Relaxed structures: Fm-3m GeTe(110) on P42/nmc HfO2(001)

3 cells of GeTe(110) on 6 of HfO2(001), with [1-1-2] along [100]; the film is strained by +3.9% and −2.1% in the plane and −0.9% along its normal. The learned potential PET-MAD placed the film on the substrate, for up to three pairs of terminations. DFT then relaxed up to 6 Å on each side of the interface, with the rest of the substrate held and the rest of the film rigid, and the same atoms of each slab alone.

The interface (33 Ge, 42 Hf, 84 O and 33 Te atoms), relaxed in r2SCAN+rVV10:
192
Lattice="7.1284 0 0 0 10.6927 0 0 0 56" pbc="T T F"
O 1.755 0.008 7.584
O 5.319 0.008 7.584
O 1.755 3.572 7.584
O 5.319 3.572 7.584
O 1.755 7.136 7.584
O 5.319 7.136 7.584
Hf 1.76 1.789 8.528
Hf 5.324 1.789 8.528
Hf 1.76 5.354 8.528
Hf 5.324 5.354 8.528
Hf 1.76 8.918 8.528
Hf 5.324 8.918 8.528
O 3.543 1.791 9.462
O 7.107 1.791 9.462
O 3.543 5.355 9.462
O 7.107 5.355 9.462
O 3.543 8.92 9.462
O 7.107 8.92 9.462
O 1.761 0.007 10.193
O 5.325 0.007 10.193
O 1.761 3.571 10.193
O 5.325 3.571 10.193
O 1.761 7.135 10.193
O 5.325 7.135 10.193
Hf 3.541 0.001 11.166
Hf 7.105 0.001 11.166
Hf 3.541 3.565 11.166
Hf 7.105 3.565 11.166
Hf 3.541 7.129 11.166
Hf 7.105 7.129 11.166
O 3.56 1.783 12.165
O 7.124 1.783 12.165
O 3.56 5.347 12.165
O 7.124 5.347 12.165
O 3.56 8.911 12.165
O 7.124 8.911 12.165
O 1.784 0 12.763
O 5.348 0 12.763
O 1.784 3.564 12.763
O 5.348 3.564 12.763
O 1.784 7.129 12.763
O 5.348 7.129 12.763
Hf 1.782 1.782 13.776
Hf 5.346 1.782 13.776
Hf 1.782 5.346 13.776
Hf 5.346 5.346 13.776
Hf 1.782 8.911 13.776
Hf 5.346 8.911 13.776
O 0 1.782 14.815
O 3.564 1.782 14.815
O 0 5.346 14.815
O 3.564 5.346 14.815
O 0 8.911 14.815
O 3.564 8.911 14.815
O 1.782 0 15.314
O 5.346 0 15.314
O 1.782 3.564 15.314
O 5.346 3.564 15.314
O 1.782 7.128 15.314
O 5.346 7.128 15.314
Hf 0 0 16.353
Hf 3.564 0 16.353
Hf 0 3.564 16.353
Hf 3.564 3.564 16.353
Hf 0 7.128 16.353
Hf 3.564 7.128 16.353
O 0 1.782 17.391
O 3.564 1.782 17.391
O 0 5.346 17.391
O 3.564 5.346 17.391
O 0 8.911 17.391
O 3.564 8.911 17.391
O 1.782 0 17.89
O 5.346 0 17.89
O 1.782 3.564 17.89
O 5.346 3.564 17.89
O 1.782 7.128 17.89
O 5.346 7.128 17.89
Hf 1.782 1.782 18.929
Hf 5.346 1.782 18.929
Hf 1.782 5.346 18.929
Hf 5.346 5.346 18.929
Hf 1.782 8.911 18.929
Hf 5.346 8.911 18.929
O 7.126 1.816 19.934
O 3.563 5.429 19.927
O 3.561 8.902 19.946
O 7.127 8.98 19.924
O 3.572 1.811 19.953
O 0.005 5.345 19.961
O 1.778 0.046 20.54
O 5.318 0.008 20.504
O 1.774 3.573 20.511
O 1.741 7.173 20.535
O 5.362 7.152 20.538
O 5.301 3.638 20.558
Hf 3.582 0.006 21.529
Hf 7.117 0.027 21.503
Hf 7.123 3.581 21.506
Hf 3.569 7.131 21.486
Hf 3.532 3.569 21.573
Hf 0.01 7.119 21.561
O 6.673 1.816 22.404
O 3.128 5.384 22.419
O 6.994 8.933 22.449
O 3.391 1.772 22.52
O 6.949 5.329 22.549
O 3.37 8.902 22.488
O 1.574 3.473 23.206
O 1.431 0.072 23.259
O 5.034 7.093 23.263
O 1.409 7.175 23.343
O 5.066 10.632 23.258
O 5 3.669 23.356
Hf 5.286 1.785 24.1
Hf 1.66 5.322 24.076
Hf 4.725 8.885 24.207
Hf 1.16 8.972 24.197
Hf 1.767 1.77 24.258
Hf 5.234 5.403 24.331
O 7.033 1.88 25.036
O 3.54 1.613 25.124
O 3.362 5.35 25.057
O 6.541 8.902 25.081
O 2.975 8.97 25.146
O 7.071 5.233 25.198
Te 5.182 6.953 27.375
Ge 0.26 5.429 27.544
Te 0.65 10.648 27.543
Te 2.8 3.469 27.603
Ge 5.015 1.893 27.698
Ge 2.784 9.011 27.809
Ge 3.932 5.397 29.354
Ge 6.476 9.052 29.442
Ge 1.614 1.844 29.461
Te 6.416 3.463 29.498
Te 1.681 7.065 29.578
Te 4.147 10.685 29.606
Te 5.282 7.05 31.727
Te 0.514 10.543 31.711
Ge 5.131 1.945 31.796
Te 2.893 3.474 31.753
Ge 0.392 5.523 31.791
Ge 2.766 8.994 31.785
Ge 1.718 1.736 33.765
Te 6.47 3.519 33.765
Ge 4.094 5.301 33.765
Te 1.718 7.083 33.765
Ge 6.47 8.865 33.765
Te 4.094 10.647 33.765
Ge 5.282 1.736 35.848
Te 2.906 3.519 35.848
Ge 0.529 5.301 35.848
Te 5.282 7.083 35.848
Ge 2.906 8.865 35.848
Te 0.529 10.647 35.848
Ge 1.718 1.736 37.931
Te 6.47 3.519 37.931
Ge 4.094 5.301 37.931
Te 1.718 7.083 37.931
Ge 6.47 8.865 37.931
Te 4.094 10.647 37.931
Ge 5.282 1.736 40.014
Te 2.906 3.519 40.014
Ge 0.529 5.301 40.014
Te 5.282 7.083 40.014
Ge 2.906 8.865 40.014
Te 0.529 10.647 40.014
Ge 1.718 1.736 42.097
Te 6.47 3.519 42.097
Ge 4.094 5.301 42.097
Te 1.718 7.083 42.097
Ge 6.47 8.865 42.097
Te 4.094 10.647 42.097
Ge 5.16 1.906 44.037
Ge 0.408 5.47 44.037
Ge 2.784 9.034 44.037
Te 2.934 3.457 44.117
Te 5.311 7.021 44.117
Te 0.558 10.585 44.117
Te 6.516 3.472 46.298
Te 1.763 7.036 46.298
Te 4.14 10.601 46.298
Ge 1.661 1.792 46.537
Ge 4.037 5.357 46.537
Ge 6.413 8.921 46.537
Ge 5.144 1.852 48.117
Ge 0.392 5.416 48.117
Ge 2.768 8.98 48.117
Te 2.958 3.44 48.404
Te 5.335 7.005 48.404
Te 0.582 10.569 48.404

The strained slab of Fm-3m GeTe(110) alone (33 Ge and 33 Te atoms), relaxed in r2SCAN+rVV10:
66
Lattice="7.1284 0 0 0 10.6927 0 0 0 34.56" pbc="T T F"
Te 2.932 3.429 6.85
Te 5.308 6.993 6.851
Te 0.556 10.557 6.851
Ge 5.104 1.865 7.086
Ge 0.352 5.429 7.087
Ge 2.728 8.994 7.087
Ge 1.649 1.783 8.704
Ge 4.024 5.347 8.703
Ge 6.401 8.912 8.703
Te 6.492 3.461 8.907
Te 1.74 7.025 8.907
Te 4.117 10.59 8.907
Te 2.9 3.448 11.076
Te 5.276 7.013 11.076
Te 0.524 10.577 11.076
Ge 5.136 1.929 11.165
Ge 0.383 5.494 11.165
Ge 2.76 9.058 11.165
Ge 1.712 1.729 13.113
Te 6.464 3.511 13.113
Ge 4.088 5.293 13.113
Te 1.712 7.075 13.113
Ge 6.464 8.857 13.113
Te 4.088 10.639 13.113
Ge 5.276 1.729 15.196
Te 2.9 3.511 15.196
Ge 0.524 5.293 15.196
Te 5.276 7.075 15.196
Ge 2.9 8.857 15.196
Te 0.524 10.639 15.196
Ge 1.712 1.729 17.279
Te 6.464 3.511 17.279
Ge 4.088 5.293 17.279
Te 1.712 7.075 17.279
Ge 6.464 8.857 17.279
Te 4.088 10.639 17.279
Ge 5.276 1.729 19.362
Te 2.9 3.511 19.362
Ge 0.524 5.293 19.362
Te 5.276 7.075 19.362
Ge 2.9 8.857 19.362
Te 0.524 10.639 19.362
Ge 1.712 1.729 21.445
Te 6.464 3.511 21.445
Ge 4.088 5.293 21.445
Te 1.712 7.075 21.445
Ge 6.464 8.857 21.445
Te 4.088 10.639 21.445
Ge 5.155 1.898 23.385
Ge 0.402 5.462 23.385
Ge 2.779 9.026 23.385
Te 2.929 3.449 23.466
Te 5.305 7.013 23.466
Te 0.553 10.578 23.466
Te 6.51 3.464 25.647
Te 1.758 7.029 25.647
Te 4.134 10.593 25.647
Ge 1.656 1.785 25.885
Ge 4.032 5.349 25.885
Ge 6.408 8.913 25.885
Ge 5.139 1.844 27.465
Ge 0.386 5.408 27.465
Ge 2.762 8.973 27.465
Te 2.953 3.433 27.752
Te 5.329 6.997 27.752
Te 0.577 10.561 27.752
